Relaxed point defects in Hg3CdTe4 (P-43m)

Each is one defect in a periodic cell, named by the atoms that it adds and removes. Nearby atoms may have rearranged, and its site needn't be the most stable one. Unless it was free, the lattice is the bulk crystal's, which may come from another functional.

One interstitial Co atom (Cd6CoHg18Te24, charge +3, atomic moments summing to 3.4 μB), relaxed in r2SCAN+rVV10:
49
Lattice="6.5247 -6.5247 6.5247 6.5247 -6.5247 -6.5247 6.5247 13.0494 0" pbc="T T T"
Te 8.236 -4.949 -4.973
Te 11.429 -1.632 -4.871
Te 8.154 1.588 -4.852
Te 11.367 4.89 -4.904
Hg 12.961 3.276 -3.276
Hg 9.857 0.036 -3.249
Hg 9.733 6.443 -3.242
Hg 9.785 -6.514 -3.068
Hg 6.427 -3.101 -3.088
Te 11.451 8.078 -1.679
Te 11.457 -4.85 -1.627
Te 8.243 -1.625 -1.623
Te 14.611 -1.612 -1.603
Te 4.798 1.565 -1.552
Te 11.452 1.628 -1.588
Te 17.822 1.662 -1.632
Te 14.611 4.883 -1.634
Te 1.705 -1.516 -1.531
Te 8.157 4.893 -1.518
Hg 9.753 9.559 -0.071
Cd 13.014 -6.485 0.032
Hg 9.841 -3.266 0.016
Hg 16.202 -3.228 0.018
Co 3.256 0.007 0.016
Cd 6.62 -0.022 -0.003
Cd 19.419 0.051 0.001
Hg 9.853 3.249 0.026
Hg 16.217 3.305 0.012
Hg 3.234 3.468 -0.044
Cd 6.506 6.538 0.039
Cd 13.053 6.515 0.027
Cd 13.046 0.01 0.08
Te 4.763 -1.559 1.536
Te 11.434 -8.197 1.593
Te 8.128 -4.849 1.597
Te 8.171 1.643 1.621
Te 11.387 -1.622 1.683
Te 14.707 1.636 1.685
Te 11.395 4.961 1.666
Te 8.106 8.174 1.667
Hg 9.786 -6.526 3.092
Hg 13.237 -3.083 3.144
Hg 12.81 3.067 3.101
Hg 6.569 3.264 3.227
Hg 9.827 0.088 3.265
Hg 9.698 6.504 3.279
Hg 6.66 -3.432 3.477
Te 8.108 -1.52 4.859
Te 11.382 1.655 5

One interstitial Co atom (Cd6CoHg18Te24, charge +1, atomic moments summing to 1.9 μB), relaxed in r2SCAN+rVV10:
49
Lattice="6.5247 -6.5247 6.5247 6.5247 -6.5247 -6.5247 6.5247 13.0494 0" pbc="T T T"
Te 8.074 -4.934 -4.91
Te 11.43 -1.611 -4.877
Te 8.136 1.611 -4.859
Te 11.389 4.886 -4.906
Hg 13.047 3.27 -3.316
Hg 6.633 3.364 -3.255
Hg 9.772 6.51 -3.269
Hg 6.498 -3.16 -3.216
Hg 9.809 0.028 -3.239
Hg 9.755 -6.538 -3.132
Te 4.921 -4.912 -1.664
Te 4.905 1.583 -1.663
Te 11.462 -4.881 -1.64
Te 8.206 -1.633 -1.609
Te 14.672 -1.635 -1.613
Te 11.465 1.63 -1.63
Te 8.183 4.921 -1.555
Te 14.652 4.87 -1.608
Hg 9.769 9.741 -0.084
Cd 13.028 -6.514 0.028
Hg 9.827 -3.29 0.002
Hg 16.27 -3.29 0.015
Cd 6.622 0.016 0.004
Cd 13.035 -0.03 0.021
Hg 9.849 3.245 -0.006
Hg 16.294 3.217 0.002
Hg 3.28 3.351 -0.023
Cd 13.036 6.527 0.006
Cd 6.52 6.558 0.023
Co 3.872 0.74 0.722
Te 11.396 -8.165 1.609
Te 8.16 -4.892 1.612
Te 4.869 -1.628 1.594
Te 8.203 1.636 1.64
Te 14.665 1.605 1.634
Te 11.418 4.907 1.637
Te 8.181 8.166 1.629
Te 11.414 -1.655 1.661
Hg 9.724 -6.582 3.238
Hg 13.013 3.226 3.229
Hg 6.567 3.278 3.23
Hg 6.602 -3.271 3.288
Hg 9.828 0.009 3.279
Hg 9.77 6.506 3.269
Te 4.883 -4.87 4.858
Te 8.157 -1.594 4.915
Te 11.414 1.639 4.923
Te 14.632 4.86 4.872
Cd 12.974 6.481 6.456

One interstitial Co atom (Cd6CoHg18Te24, charge -1, atomic moments summing to 1.8 μB), loosely relaxed in r2SCAN+rVV10:
49
Lattice="6.5247 -6.5247 6.5247 6.5247 -6.5247 -6.5247 6.5247 13.0494 0" pbc="T T T"
Te 7.92 -4.927 -5.027
Te 11.308 4.93 -4.931
Hg 9.965 0.222 -3.417
Hg 6.265 -3.487 -3.335
Hg 9.553 -6.375 -3.224
Hg 12.882 -3.045 -3.234
Hg 12.886 3.298 -3.241
Hg 9.783 6.589 -3.216
Te 8.323 -1.809 -2.083
Te 4.916 1.593 -1.864
Te 14.681 -1.544 -1.697
Te 8.082 4.929 -1.656
Te 14.604 4.898 -1.632
Te 11.267 1.785 -1.504
Te 11.182 8.303 -1.453
Te 11.515 -5.008 -1.392
Cd 6.714 -0.153 -0.571
Cd 13.305 -6.817 -0.07
Cd 13.004 0.07 -0.104
Cd 12.913 6.555 -0.101
Cd 6.562 6.767 -0.125
Hg 16.253 -3.262 -0.048
Hg 9.634 -3.133 -0.017
Hg 16.3 3.237 -0.045
Hg 9.42 3.27 0.221
Hg 3.225 -2.768 0.272
Hg 4.325 2.202 0.942
Te 11.396 -8.172 1.545
Te 8.025 -4.857 1.528
Te 14.625 -4.879 1.546
Te 11.369 -1.539 1.535
Te 4.964 5.135 1.459
Te 7.967 1.31 1.644
Te 14.648 1.631 1.593
Te 11.339 4.894 1.578
Te 8.114 8.376 1.6
Te 5.28 -1.412 1.655
Co 5.573 0.944 2.805
Hg 9.737 -6.46 3.056
Hg 12.994 -3.179 3.132
Hg 9.72 6.614 3.103
Hg 13.051 3.312 3.203
Hg 6.721 -3.123 3.422
Hg 9.647 -0.176 3.401
Te 4.833 -4.823 4.737
Te 8.13 -8.055 4.814
Te 11.336 1.705 4.756
Te 8.553 -2.006 5.185
Cd 12.87 6.52 6.392

One interstitial Co atom (Cd6CoHg18Te24, charge -3), loosely relaxed in r2SCAN+rVV10:
49
Lattice="6.5247 -6.5247 6.5247 6.5247 -6.5247 -6.5247 6.5247 13.0494 0" pbc="T T T"
Te 8.147 -5.181 -5.138
Te 11.421 -1.592 -4.798
Te 8.082 1.591 -4.802
Te 11.167 4.704 -4.709
Hg 6.664 -3.319 -3.683
Hg 13.129 3.294 -3.251
Hg 9.791 -6.685 -3.193
Hg 13.006 -3.281 -3.215
Hg 9.726 -0.01 -3.121
Hg 9.762 6.566 -3.037
Te 5.02 -4.814 -1.691
Te 8.209 -1.853 -1.654
Te 5.305 1.527 -1.731
Te 11.517 -5.038 -1.583
Te 11.465 1.61 -1.591
Te 8.071 4.829 -1.583
Te 14.712 -1.739 -1.53
Te 14.68 4.811 -1.486
Te 1.645 -1.383 -1.241
Co 3.129 0.647 -0.657
Cd 6.552 -6.446 0.041
Hg 9.732 -3.608 0.049
Hg 16.351 -3.59 -0.03
Cd 13.086 -0.052 0.04
Hg 16.356 2.951 -0.02
Hg 3.571 3.16 0.003
Hg 9.763 3.198 0.019
Cd 6.505 6.531 0.045
Cd 13.17 -6.711 0.057
Cd 19.077 -0.113 0.145
Cd 6.982 -0.042 0.063
Hg 9.88 9.638 0.128
Te 4.377 -0.817 0.804
Te 11.16 -1.518 1.488
Te 11.264 -8.176 1.564
Te 11.367 4.925 1.558
Te 14.64 1.571 1.719
Te 8.025 -4.865 1.811
Te 8.173 8.047 1.755
Te 8.296 1.619 1.853
Hg 5.99 -2.509 2.778
Hg 12.845 -3.006 3.056
Hg 9.808 -6.485 3.275
Hg 13.37 3.722 3.27
Hg 9.874 6.441 3.445
Hg 9.754 -0.13 3.702
Te 5.041 -4.865 4.786
Te 11.634 1.681 4.785
Te 8.17 -1.937 5.036

One interstitial Co atom (Cd6CoHg18Te24, charge -2, atomic moments summing to 1.1 μB), relaxed in r2SCAN+rVV10:
49
Lattice="6.5247 -6.5247 6.5247 6.5247 -6.5247 -6.5247 6.5247 13.0494 0" pbc="T T T"
Te 7.931 -4.995 -5.007
Te 11.316 4.925 -4.945
Hg 6.251 -3.555 -3.372
Hg 10.026 0.256 -3.425
Hg 9.653 -6.415 -3.17
Hg 12.915 -3.123 -3.195
Hg 12.872 3.261 -3.241
Hg 9.814 6.591 -3.212
Te 8.363 -1.854 -2.155
Te 4.92 1.588 -1.892
Te 14.673 -1.511 -1.702
Te 8.106 4.913 -1.658
Te 14.575 4.9 -1.645
Te 11.223 1.836 -1.464
Te 11.148 8.34 -1.44
Te 11.516 -5.002 -1.305
Cd 6.736 -0.19 -0.688
Cd 6.537 6.752 -0.18
Cd 13.306 -6.825 -0.073
Cd 12.978 0.096 -0.129
Cd 12.902 6.585 -0.133
Hg 16.224 -3.251 -0.046
Hg 9.63 -3.124 -0.027
Hg 16.271 3.256 -0.045
Hg 3.238 -2.682 0.4
Hg 9.315 3.253 0.368
Hg 4.343 2.201 0.956
Te 11.4 -8.194 1.546
Te 8.017 -4.849 1.527
Te 11.367 -1.53 1.533
Te 5.007 5.15 1.481
Te 14.636 -4.89 1.556
Te 5.378 -1.342 1.638
Te 7.882 1.19 1.633
Te 14.644 1.62 1.593
Te 11.337 4.917 1.563
Te 8.086 8.374 1.561
Co 5.579 0.946 2.827
Hg 9.731 -6.464 3.036
Hg 13.002 -3.163 3.122
Hg 9.703 6.634 3.083
Hg 13.056 3.339 3.184
Hg 6.724 -3.097 3.432
Hg 9.628 -0.176 3.408
Te 4.812 -4.801 4.728
Te 11.318 1.733 4.737
Te 8.151 -8.062 4.82
Te 8.569 -2.015 5.199
Cd 12.867 6.532 6.357

One interstitial Co atom (Cd6CoHg18Te24, atomic moments summing to 1.2 μB), relaxed in r2SCAN+rVV10:
49
Lattice="6.5247 -6.5247 6.5247 6.5247 -6.5247 -6.5247 6.5247 13.0494 0" pbc="T T T"
Te 11.424 4.858 -4.95
Te 7.852 -4.891 -4.854
Te 8.068 1.698 -4.763
Hg 9.931 0.085 -3.446
Hg 12.966 -3.265 -3.258
Hg 9.807 6.474 -3.331
Hg 9.627 -6.585 -3.207
Hg 13.049 3.314 -3.233
Hg 6.418 -3.045 -3.066
Hg 6.332 3.238 -2.975
Te 8.488 -1.74 -1.756
Te 14.678 -1.661 -1.653
Te 11.485 -5.006 -1.625
Te 11.468 1.609 -1.621
Te 8.195 4.893 -1.624
Te 11.425 8.108 -1.645
Te 14.696 4.842 -1.518
Te 4.91 1.328 -1.439
Cd 7.006 -0.091 -0.128
Hg 9.79 9.75 -0.056
Cd 6.58 -6.466 0.04
Cd 13.172 -6.529 0.041
Hg 16.23 -3.316 0.035
Cd 13.078 -0.051 0.008
Hg 3.118 3.236 -0.001
Hg 9.839 3.261 -0.019
Cd 6.61 6.563 -0.015
Hg 9.903 -3.429 0.06
Hg 16.382 3.144 0.058
Co 3.635 0.843 0.941
Te 4.921 -1.414 1.285
Te 4.953 4.882 1.52
Te 11.419 -8.121 1.607
Te 11.445 4.916 1.61
Te 8.165 8.21 1.647
Te 8.072 -4.765 1.712
Te 11.466 -1.692 1.661
Te 14.653 1.61 1.656
Te 8.214 1.675 1.662
Hg 9.723 -6.5 3.184
Hg 6.307 -2.97 3.214
Hg 9.871 0.013 3.218
Hg 9.755 6.499 3.224
Hg 12.996 3.256 3.27
Te 4.88 -4.872 4.794
Te 8.2 -1.606 4.857
Te 11.417 1.629 4.938
Te 14.669 4.877 4.853
Cd 12.993 6.5 6.407

One interstitial Co atom (Cd6CoHg18Te24, charge +2, atomic moments summing to 2.7 μB), loosely relaxed in r2SCAN+rVV10:
49
Lattice="6.5247 -6.5247 6.5247 6.5247 -6.5247 -6.5247 6.5247 13.0494 0" pbc="T T T"
Te 8.163 -4.905 -4.911
Te 11.414 -1.619 -4.873
Te 8.134 1.602 -4.858
Te 11.378 4.881 -4.897
Hg 9.842 0.054 -3.256
Hg 13.002 3.269 -3.28
Hg 9.777 -6.522 -3.158
Hg 9.755 6.449 -3.244
Hg 6.428 -3.069 -3.073
Te 11.444 8.1 -1.669
Te 11.443 -4.873 -1.637
Te 1.652 -1.58 -1.579
Te 8.23 -1.584 -1.599
Te 14.616 -1.618 -1.591
Te 4.838 1.584 -1.592
Te 11.457 1.635 -1.593
Te 17.867 1.637 -1.642
Te 14.63 4.891 -1.631
Te 8.16 4.895 -1.539
Cd 6.533 -6.527 0.01
Cd 13 -6.497 0.03
Hg 9.832 -3.278 -0.012
Hg 16.216 -3.241 0.022
Co 3.219 -0.011 -0.011
Cd 6.587 0.013 0.032
Cd 19.455 0.035 0.016
Hg 9.854 3.256 0.024
Hg 16.253 3.281 -0.035
Hg 3.246 3.368 -0.011
Cd 6.511 6.53 0.034
Hg 9.793 9.621 -0.032
Cd 13.044 0.013 0.08
Te 11.413 -8.191 1.602
Te 8.12 -4.837 1.597
Te 4.839 -1.605 1.592
Te 8.18 1.662 1.643
Te 11.376 -1.618 1.672
Te 14.721 1.637 1.672
Te 11.405 4.968 1.664
Te 8.126 8.164 1.653
Hg 9.75 -6.528 3.104
Hg 12.837 3.079 3.1
Hg 13.182 -3.105 3.173
Hg 6.541 3.275 3.233
Hg 9.801 0.062 3.282
Hg 9.689 6.502 3.291
Hg 6.637 -3.361 3.44
Te 8.13 -1.544 4.906
Te 11.394 1.651 4.984

One interstitial Co atom (Cd6CoHg18Te24, charge +4, atomic moments summing to 1.3 μB), relaxed in r2SCAN+rVV10:
49
Lattice="6.5247 -6.5247 6.5247 6.5247 -6.5247 -6.5247 6.5247 13.0494 0" pbc="T T T"
Te 8.161 -4.851 -4.922
Te 11.436 -1.647 -4.871
Te 8.186 1.535 -4.904
Te 11.378 4.867 -4.928
Hg 12.956 3.265 -3.295
Hg 9.88 0.031 -3.242
Hg 9.754 6.399 -3.235
Hg 9.73 -6.479 -3.133
Hg 6.348 -3.012 -2.993
Te 11.474 -4.898 -1.677
Te 17.845 1.604 -1.654
Te 14.633 4.867 -1.669
Te 11.466 8.047 -1.689
Te 8.241 -1.591 -1.611
Te 14.627 -1.641 -1.59
Te 11.48 1.611 -1.595
Te 1.831 -1.455 -1.455
Te 4.724 1.485 -1.506
Te 8.159 4.85 -1.545
Hg 9.918 -3.245 -0.081
Hg 16.247 3.276 -0.055
Hg 9.761 9.469 -0.063
Cd 6.562 -6.563 0.009
Cd 13.004 -6.524 0.012
Hg 16.248 -3.273 -0.02
Cd 6.651 0.003 0.041
Cd 19.451 0.048 0.034
Hg 9.863 3.221 0.001
Hg 3.244 3.472 -0.044
Cd 6.542 6.497 0.04
Cd 13.065 -0.001 0.089
Co 3.193 0.111 0.112
Te 8.149 -4.809 1.518
Te 4.705 -1.533 1.467
Te 11.422 -8.217 1.572
Te 8.201 1.649 1.647
Te 11.412 4.947 1.635
Te 11.372 -1.626 1.676
Te 14.768 1.618 1.661
Te 8.115 8.138 1.687
Hg 9.764 -6.508 2.984
Hg 13.34 -3.041 2.987
Hg 12.787 2.982 2.989
Hg 6.585 3.275 3.226
Hg 9.838 0.083 3.302
Hg 9.7 6.433 3.27
Hg 6.745 -3.55 3.527
Te 8.106 -1.551 4.841
Te 11.447 1.631 4.984
